Relaxed structures from a DFT study of these cases:
- a Si dangling bond (backed by two O and one Ge) with added F near the interface of SiO2 on Ge(001)
- a Si dangling bond (backed by two O and one Ge) near the interface of SiO2 on Ge(001)

They can include metastable forms and reference structures, such as a clean host or a free molecule. Learned potentials proposed many of the starting structures, and made any amorphous part.

A periodic cell (FGe96H4O71Si30, charge +1), relaxed in HSE06:
202
Lattice="11.3532 0 0 0 11.3532 0 -0.0758 -0.4005 28.642" pbc="T T T"
O 11.286 5.733 0.371
O 5.619 11.227 0.359
Ge 9.818 10.138 0.596
Ge 6.911 6.885 0.782
Ge 10.243 4.401 0.872
Ge 6.672 1.126 1.018
Ge 3.612 3.718 1.002
Ge 4.488 10.057 1.024
Ge 1.974 1.876 1.057
Ge 1.106 6.82 1.11
Ge 8.402 5.488 2.137
Ge 11.149 8.609 2.12
Ge 8.419 11.285 2.239
Ge 2.833 -0.031 2.324
Ge 5.421 2.744 2.316
Ge 0.032 2.76 2.269
Ge 5.631 8.35 2.299
Ge 2.68 5.492 2.391
Ge 9.79 7.054 3.544
Ge 9.868 1.35 3.622
Ge 6.968 4.134 3.607
Ge 1.303 9.885 3.598
Ge 4.157 6.962 3.682
Ge 7.077 9.793 3.693
Ge 4.201 1.288 3.846
Ge 1.299 4.139 3.848
Ge 8.385 2.729 5.02
Ge 2.723 8.452 5.018
Ge 5.605 5.561 5.085
Ge 11.191 5.649 5.063
Ge 8.457 8.383 5.111
Ge 11.271 11.276 5.07
Ge 2.752 2.714 5.2
Ge 5.649 11.198 5.152
Ge 9.736 4.207 6.424
Ge 7.052 1.306 6.534
Ge 4.201 4.142 6.542
Ge 7 6.987 6.512
Ge 1.301 7.067 6.458
Ge 4.147 9.807 6.512
Ge 9.873 9.835 6.504
Ge 1.316 1.307 6.554
Ge 11.139 2.752 7.805
Ge 2.784 5.667 7.843
Ge 8.396 5.58 7.946
Ge 5.577 8.387 7.925
Ge 8.467 11.237 7.947
Ge 5.631 2.73 7.965
Ge 11.271 8.437 7.956
Ge 2.73 11.217 7.956
Ge 0.982 4.506 8.997
Ge 4.269 1.198 9.343
Ge 7.021 9.794 9.339
Ge 9.877 1.327 9.355
Ge 7.046 4.135 9.395
Ge 4.191 6.975 9.379
Ge 9.788 7.044 9.363
Ge 1.346 9.813 9.405
F 1.877 3.349 10.213
Ge 11.297 -0.079 10.79
Ge 8.458 2.688 10.787
Ge 5.615 5.536 10.795
Ge 11.192 5.655 10.804
Ge 2.797 8.399 10.784
Ge 8.397 8.43 10.817
Ge 5.647 11.159 10.821
Ge 3.137 2.309 11.175
Ge 7.078 1.238 12.212
Ge 9.916 4.053 12.195
Ge 1.405 6.977 12.178
Ge 7.016 6.959 12.243
Ge 9.845 9.874 12.195
Ge 4.333 4.091 12.317
Ge 4.207 9.759 12.265
Ge 1.368 1.14 12.396
Ge -0.023 8.476 13.513
Ge 2.797 5.497 13.593
Ge 8.481 5.485 13.56
Ge 8.43 -0.141 13.722
Ge 5.741 2.617 13.697
Ge -0.036 2.67 13.72
Ge 5.588 8.348 13.718
Ge 2.786 11.075 13.783
Ge 9.943 6.975 14.808
Ge 4.21 1.24 15.073
Ge 7.159 4.061 15.057
Ge 1.349 4.186 15.081
Ge 4.143 6.914 15.108
Ge 9.87 1.25 15.177
Ge 1.353 9.683 15.191
Ge 6.982 9.773 15.159
Ge 0.375 6.141 16.221
Ge 3.053 2.974 16.317
Ge 5.507 5.282 16.339
Ge 8.703 8.437 16.267
Ge 2.249 7.774 16.403
Ge 8.857 3.042 16.485
Ge 11.023 10.886 16.533
Ge 5.565 -0.119 16.57
H 9.97 4.075 16.645
O 4.253 4.154 16.849
O 9.934 9.543 16.83
O 6.658 0.998 17.383
O 8.274 7.6 17.743
O 2.438 2.325 17.846
O 6.44 5.679 17.794
O 10.852 6.002 17.761
H 2.562 8.085 17.862
O 4.622 10.432 17.851
O 5.729 8.101 18.125
O 11.294 -0.021 18.224
O 8.399 2.694 18.158
Si 6.94 7.069 18.46
Si 7.06 1.933 18.646
O 1.252 4.481 18.753
O 5.9 2.977 19.006
Si 5.189 9.377 18.952
Si 2.233 3.268 19.143
Si 0.141 5.565 19.179
O 8.96 10.591 19.353
Si 10.561 10.737 19.549
O 3.59 3.963 19.624
O 6.424 9.986 19.762
O 0.809 6.868 19.866
O 11.071 9.25 19.897
O 7.282 1.087 19.992
O 4.068 8.869 19.972
Si 5.08 3.744 20.144
O 10.392 4.893 20.126
O 7.279 7.005 20.055
Si 7.649 10.894 20.235
O 1.67 2.4 20.378
O 5.621 5.205 20.475
O 10.866 0.381 20.779
Si 0.507 8.177 20.769
O 9.557 2.624 21.238
Si 6.898 5.873 21.162
Si 9.581 4.236 21.347
O 8.08 4.793 21.295
O 1.87 8.876 21.291
Si 3.407 8.399 21.363
O 3.381 6.779 21.5
O 5.078 2.971 21.562
O 1.705 4.547 21.846
O 7.895 10.626 21.798
Si 10.457 1.45 21.911
Si 1.642 2.903 21.922
O 11.08 7.665 22.096
Si 2.683 5.696 22.492
O 0.376 2.177 22.58
O 6.494 6.391 22.649
O 4.186 9.103 22.59
O 10.313 4.614 22.743
O 2.887 2.44 22.82
Si 4.259 3.282 22.925
O 9.69 0.667 23.099
Si 8.204 0.057 23.176
O 3.886 4.844 23.172
O 7.194 1.295 23.387
O 4.865 0.166 23.549
O 1.772 6.577 23.497
Si 0.375 7.408 23.564
Si 4.347 10.035 23.903
O 5.14 2.742 24.14
Si 5.815 1.284 24.218
Si 9.918 5.171 24.199
O 8.334 5.374 24.155
Si 7.056 6.329 24.175
O 0.629 8.856 24.218
O 7.977 10.37 24.384
O 10.691 6.563 24.456
O 7.513 7.817 24.557
O 2.902 10.217 24.584
O 5.481 9.415 24.889
Si 7.075 9.255 25.122
Si 1.628 9.53 25.276
O 10.223 4.162 25.428
O 6.123 5.729 25.378
O 6.097 1.02 25.795
O 8.289 2.467 26.058
O 2.206 8.355 26.227
O 0.788 10.6 26.164
Si 9.19 3.708 26.587
H 9.6 7.896 26.622
Si 6.872 2.073 26.748
O 7.473 9.292 26.701
Si 6.523 4.989 26.78
O 6 3.453 26.853
O 8.151 4.928 26.942
Si 8.623 8.513 27.54
Si 2.423 8.377 27.815
Si 0.796 10.885 27.759
O 9.919 3.249 27.945
O 1.648 0.875 28.038
O 5.923 5.773 28.075
O 7.205 1.48 28.198
H 3.894 3.677 28.21
O 3.926 8.798 28.202
O 2.026 6.94 28.395
O 1.456 9.544 28.446
O 10.734 -0.303 28.517
O 8.032 7.469 28.603

A periodic cell (FGe96H4O71Si30, charge -1), relaxed in HSE06:
202
Lattice="11.3532 0 0 0 11.3532 0 -0.0758 -0.4005 28.642" pbc="T T T"
O 11.326 5.703 0.375
O 5.637 11.215 0.374
Ge 9.833 10.108 0.652
Ge 6.934 6.865 0.798
Ge 10.272 4.381 0.891
Ge 3.646 3.686 1.046
Ge 6.691 1.11 1.05
Ge 2 1.846 1.1
Ge 1.134 6.79 1.143
Ge 4.51 10.042 1.05
Ge 8.43 5.467 2.157
Ge 11.174 8.575 2.164
Ge 0.054 2.739 2.295
Ge 5.654 8.332 2.315
Ge 8.439 11.272 2.278
Ge 5.458 2.723 2.367
Ge 2.708 5.464 2.426
Ge 2.854 11.29 2.364
Ge 9.811 7.02 3.585
Ge 1.331 9.845 3.649
Ge 9.9 1.33 3.659
Ge 7.026 4.11 3.656
Ge 4.185 6.942 3.709
Ge 7.094 9.768 3.72
Ge 4.22 1.263 3.879
Ge 1.316 4.116 3.88
Ge 8.451 2.708 5.09
Ge 5.631 5.537 5.103
Ge 11.22 5.628 5.109
Ge 2.733 8.391 5.076
Ge 8.472 8.357 5.143
Ge 11.296 11.251 5.108
Ge 2.772 2.693 5.232
Ge 5.675 11.178 5.176
Ge 9.83 4.17 6.514
Ge 1.339 6.983 6.544
Ge 7.024 6.956 6.549
Ge 4.17 9.78 6.522
Ge 9.892 9.804 6.538
Ge 1.331 1.282 6.594
Ge 7.065 1.291 6.56
Ge 4.222 4.137 6.556
Ge 11.25 2.745 7.939
Ge 5.591 8.379 7.942
Ge 5.622 2.71 7.984
Ge 2.777 5.547 7.96
Ge 8.441 5.551 7.979
Ge 11.293 8.399 7.978
Ge 2.761 11.191 7.967
Ge 8.47 11.213 7.955
Ge 4.195 1.244 9.374
Ge 9.874 1.3 9.355
Ge 1.327 4.13 9.372
F 4.176 4.108 9.41
Ge 7.058 4.123 9.402
Ge 4.189 6.985 9.376
Ge 9.857 6.978 9.399
Ge 1.337 9.817 9.413
Ge 7.021 9.79 9.353
Ge 11.281 -0.072 10.803
Ge 2.801 2.717 10.766
Ge 8.472 2.689 10.789
Ge 5.57 5.51 10.778
Ge 11.278 5.539 10.8
Ge 2.79 8.405 10.784
Ge 8.412 8.393 10.806
Ge 5.6 11.178 10.791
Ge 1.367 1.31 12.241
Ge 7.033 1.257 12.183
Ge 4.205 4.087 12.245
Ge 9.89 4.078 12.223
Ge 1.382 6.979 12.176
Ge 6.977 6.962 12.212
Ge 9.813 9.88 12.171
Ge 4.179 9.795 12.257
Ge 11.292 8.486 13.483
Ge 5.644 2.641 13.624
Ge 2.79 5.531 13.6
Ge 8.436 5.517 13.551
Ge 2.726 -0.162 13.672
Ge 8.396 -0.118 13.689
Ge 11.29 2.676 13.707
Ge 5.571 8.371 13.693
Ge 9.919 6.986 14.799
Ge 4.169 1.26 15.044
Ge 7.082 4.069 14.998
Ge 1.323 4.212 15.066
Ge 4.129 6.954 15.105
Ge 1.327 9.748 15.1
Ge 6.962 9.792 15.134
Ge 9.839 1.266 15.154
Ge 0.369 6.178 16.202
Ge 8.685 8.46 16.25
Ge 3.035 3.005 16.297
Ge 5.476 5.3 16.327
Ge 2.223 7.85 16.35
Ge 8.793 3.062 16.423
Ge 5.526 -0.112 16.535
Ge 10.997 10.898 16.495
H 9.888 4.118 16.587
O 9.915 9.557 16.843
O 4.223 4.183 16.879
O 6.614 0.996 17.382
O 8.244 7.637 17.742
O 2.437 2.347 17.844
O 6.43 5.685 17.788
O 10.864 6.052 17.768
H 2.5 8.19 17.814
O 4.6 10.439 17.845
O 8.364 2.717 18.119
O 5.691 8.093 18.148
O 11.291 -0.025 18.204
Si 6.923 7.075 18.449
Si 7.043 1.941 18.617
O 1.255 4.506 18.766
Si 5.17 9.392 18.942
O 5.882 2.976 19.013
Si 2.228 3.283 19.134
Si 0.144 5.594 19.172
O 8.959 10.584 19.354
Si 10.562 10.742 19.525
O 3.576 3.964 19.668
O 6.414 10.002 19.745
O 0.818 6.878 19.897
O 11.079 9.264 19.914
O 7.295 1.102 19.969
O 4.062 8.906 19.995
O 10.392 4.922 20.123
O 7.269 7.008 20.052
Si 5.076 3.743 20.152
Si 7.641 10.906 20.213
O 1.647 2.412 20.367
O 5.617 5.203 20.495
O 10.86 0.393 20.758
Si 0.509 8.191 20.786
O 9.562 2.641 21.221
Si 6.896 5.883 21.162
Si 9.585 4.253 21.336
O 8.082 4.805 21.301
O 1.871 8.882 21.326
Si 3.41 8.408 21.374
O 3.385 6.784 21.502
O 5.092 2.966 21.573
O 7.87 10.642 21.783
Si 10.452 1.459 21.888
Si 1.633 2.908 21.909
O 1.696 4.553 21.855
O 11.078 7.682 22.116
Si 2.684 5.697 22.488
O 0.371 2.177 22.573
O 4.193 9.089 22.615
O 10.317 4.616 22.738
O 6.502 6.4 22.656
O 2.881 2.438 22.802
Si 4.256 3.275 22.923
O 9.677 0.679 23.075
Si 8.192 0.065 23.16
O 3.884 4.839 23.169
O 7.182 1.302 23.39
O 1.78 6.579 23.498
O 4.864 0.155 23.566
Si 0.381 7.408 23.577
Si 4.358 10.021 23.927
Si 5.81 1.28 24.231
O 5.116 2.73 24.151
Si 9.924 5.161 24.2
O 8.342 5.375 24.151
Si 7.066 6.332 24.182
O 0.64 8.847 24.246
O 7.981 10.372 24.365
O 10.703 6.549 24.464
O 7.53 7.818 24.567
O 2.916 10.197 24.613
O 5.501 9.41 24.906
Si 7.1 9.259 25.134
Si 1.641 9.511 25.311
O 10.226 4.14 25.417
O 6.136 5.729 25.384
O 6.106 1.012 25.802
O 8.306 2.443 26.07
O 0.805 10.586 26.192
O 2.218 8.331 26.251
Si 9.206 3.688 26.595
H 9.641 7.939 26.634
O 7.515 9.314 26.702
Si 6.885 2.059 26.764
O 6.016 3.442 26.836
Si 6.537 4.98 26.788
O 8.166 4.911 26.929
Si 8.651 8.521 27.564
Si 2.441 8.357 27.845
Si 0.807 10.864 27.794
O 9.943 3.243 27.946
O 1.661 0.85 28.069
O 5.938 5.744 28.088
O 7.204 1.47 28.212
H 3.917 3.634 28.247
O 3.942 8.797 28.211
O 2.054 6.919 28.419
O 10.736 -0.337 28.529
O 8.032 7.417 28.541
O 1.464 9.517 28.465

A periodic cell (FGe96H4O71Si30, net moment 1 μB), relaxed in HSE06:
202
Lattice="11.3532 0 0 0 11.3532 0 -0.0758 -0.4005 28.642" pbc="T T T"
O 11.3 5.723 0.365
O 5.627 11.222 0.356
Ge 9.818 10.129 0.612
Ge 6.925 6.884 0.781
Ge 10.252 4.396 0.875
Ge 6.676 1.123 1.025
Ge 3.62 3.712 1.004
Ge 4.496 10.056 1.029
Ge 1.982 1.872 1.06
Ge 1.114 6.812 1.114
Ge 8.411 5.485 2.14
Ge 11.156 8.601 2.128
Ge 8.425 11.284 2.249
Ge 2.841 -0.031 2.328
Ge 5.426 2.74 2.323
Ge 0.042 2.755 2.271
Ge 5.645 8.35 2.299
Ge 2.691 5.485 2.392
Ge 9.884 1.343 3.625
Ge 6.979 4.126 3.611
Ge 9.798 7.046 3.554
Ge 1.315 9.88 3.6
Ge 4.173 6.953 3.679
Ge 7.083 9.791 3.702
Ge 4.205 1.286 3.856
Ge 1.306 4.137 3.853
Ge 8.402 2.722 5.019
Ge 2.738 8.443 5.011
Ge 5.615 5.551 5.088
Ge 11.2 5.645 5.075
Ge 8.465 8.379 5.118
Ge 11.286 11.269 5.075
Ge 2.755 2.714 5.211
Ge 5.655 11.196 5.162
Ge 9.744 4.198 6.434
Ge 7.066 1.306 6.532
Ge 7.01 6.978 6.518
Ge 1.314 7.072 6.458
Ge 4.153 9.795 6.513
Ge 9.884 9.829 6.51
Ge 1.316 1.305 6.564
Ge 4.203 4.149 6.55
Ge 11.146 2.754 7.819
Ge 2.773 5.671 7.845
Ge 5.587 8.379 7.926
Ge 2.749 11.221 7.948
Ge 8.474 11.229 7.945
Ge 5.63 2.716 7.952
Ge 8.407 5.57 7.958
Ge 11.284 8.431 7.965
Ge 1.079 4.408 9.061
Ge 4.289 1.185 9.333
Ge 7.061 9.756 9.335
Ge 9.873 1.325 9.352
Ge 7.035 4.128 9.392
Ge 4.19 6.975 9.375
Ge 9.847 6.986 9.377
Ge 1.354 9.826 9.403
F 2.146 3.217 9.939
Ge 11.289 -0.071 10.79
Ge 8.449 2.685 10.787
Ge 5.606 5.54 10.797
Ge 11.253 5.59 10.826
Ge 2.8 8.407 10.782
Ge 8.437 8.39 10.808
Ge 5.669 11.137 10.782
Ge 3.334 2.114 11.361
Ge 7.044 1.245 12.202
Ge 9.887 4.061 12.21
Ge 1.402 6.996 12.187
Ge 7.003 6.973 12.238
Ge 9.835 9.88 12.187
Ge 4.29 4.12 12.304
Ge 4.194 9.801 12.251
Ge 1.32 1.214 12.367
Ge -0.03 8.496 13.511
Ge 2.791 5.529 13.602
Ge 8.459 5.504 13.563
Ge 8.412 -0.126 13.707
Ge 5.721 2.655 13.679
Ge 11.268 2.682 13.738
Ge 5.562 8.368 13.702
Ge 2.742 11.125 13.747
Ge 9.938 6.987 14.8
Ge 4.199 1.256 15.045
Ge 7.159 4.062 15.06
Ge 1.336 4.196 15.071
Ge 4.139 6.933 15.119
Ge 6.969 9.78 15.143
Ge 9.843 1.248 15.189
Ge 1.357 9.701 15.183
Ge 0.37 6.15 16.214
Ge 3.047 2.984 16.303
Ge 5.501 5.285 16.335
Ge 8.691 8.446 16.258
Ge 2.238 7.79 16.401
Ge 8.851 3.047 16.495
Ge 11.01 10.882 16.524
Ge 5.547 -0.109 16.55
H 9.983 4.056 16.673
O 4.238 4.169 16.856
O 9.908 9.554 16.851
O 6.64 0.996 17.389
O 8.254 7.605 17.735
O 2.435 2.338 17.843
O 6.419 5.68 17.807
O 10.847 6.022 17.762
O 4.612 10.442 17.847
H 2.534 8.098 17.866
O 5.712 8.104 18.135
O 11.284 -0.023 18.222
O 8.381 2.702 18.171
Si 6.926 7.072 18.457
Si 7.042 1.935 18.644
O 1.241 4.489 18.759
Si 5.174 9.388 18.946
O 5.88 2.977 19.009
Si 2.225 3.277 19.136
Si 0.131 5.577 19.174
O 8.947 10.596 19.36
Si 10.549 10.74 19.543
O 3.575 3.975 19.638
O 6.408 9.99 19.768
O 0.801 6.872 19.878
O 11.057 9.254 19.908
O 7.264 1.093 19.996
O 4.052 8.888 19.974
Si 5.067 3.748 20.145
O 10.381 4.906 20.124
O 7.27 7.008 20.055
Si 7.632 10.9 20.235
O 1.661 2.406 20.373
O 5.612 5.206 20.488
O 10.856 0.384 20.776
Si 0.496 8.182 20.775
O 9.551 2.631 21.233
Si 6.891 5.879 21.162
Si 9.573 4.243 21.342
O 8.072 4.797 21.301
O 1.859 8.879 21.302
Si 3.398 8.407 21.36
O 3.375 6.785 21.497
O 5.069 2.97 21.563
O 1.695 4.553 21.848
O 7.878 10.632 21.799
Si 10.448 1.455 21.903
Si 1.632 2.908 21.915
O 11.07 7.67 22.105
Si 2.678 5.7 22.486
O 0.367 2.18 22.575
O 4.18 9.104 22.592
O 10.308 4.617 22.74
O 6.491 6.399 22.652
O 2.875 2.445 22.818
Si 4.249 3.284 22.923
O 9.68 0.675 23.094
Si 8.194 0.064 23.173
O 3.879 4.847 23.168
O 7.184 1.304 23.388
O 4.859 0.168 23.55
O 1.771 6.58 23.496
Si 0.372 7.409 23.567
Si 4.343 10.035 23.904
O 5.125 2.743 24.142
Si 5.806 1.288 24.219
Si 9.915 5.169 24.198
O 8.333 5.381 24.154
Si 7.055 6.336 24.177
O 0.627 8.854 24.226
O 7.971 10.378 24.383
O 10.693 6.557 24.46
O 7.512 7.824 24.561
O 2.899 10.217 24.585
O 5.479 9.417 24.89
Si 7.074 9.262 25.127
Si 1.627 9.528 25.282
O 10.219 4.153 25.421
O 6.123 5.734 25.38
O 6.093 1.021 25.795
O 8.29 2.458 26.057
O 2.212 8.354 26.228
O 0.787 10.598 26.167
Si 9.191 3.7 26.587
H 9.616 7.939 26.607
O 7.475 9.304 26.702
Si 6.872 2.07 26.75
O 6.002 3.451 26.843
Si 6.525 4.988 26.782
O 8.153 4.921 26.933
Si 8.631 8.524 27.54
Si 2.427 8.375 27.82
Si 0.794 10.881 27.764
O 9.924 3.247 27.942
O 1.646 0.871 28.037
O 5.927 5.764 28.079
O 7.202 1.479 28.198
H 3.902 3.668 28.211
O 3.93 8.8 28.202
O 2.03 6.936 28.392
O 1.457 9.54 28.445
O 10.729 -0.314 28.514
O 8.043 7.437 28.557
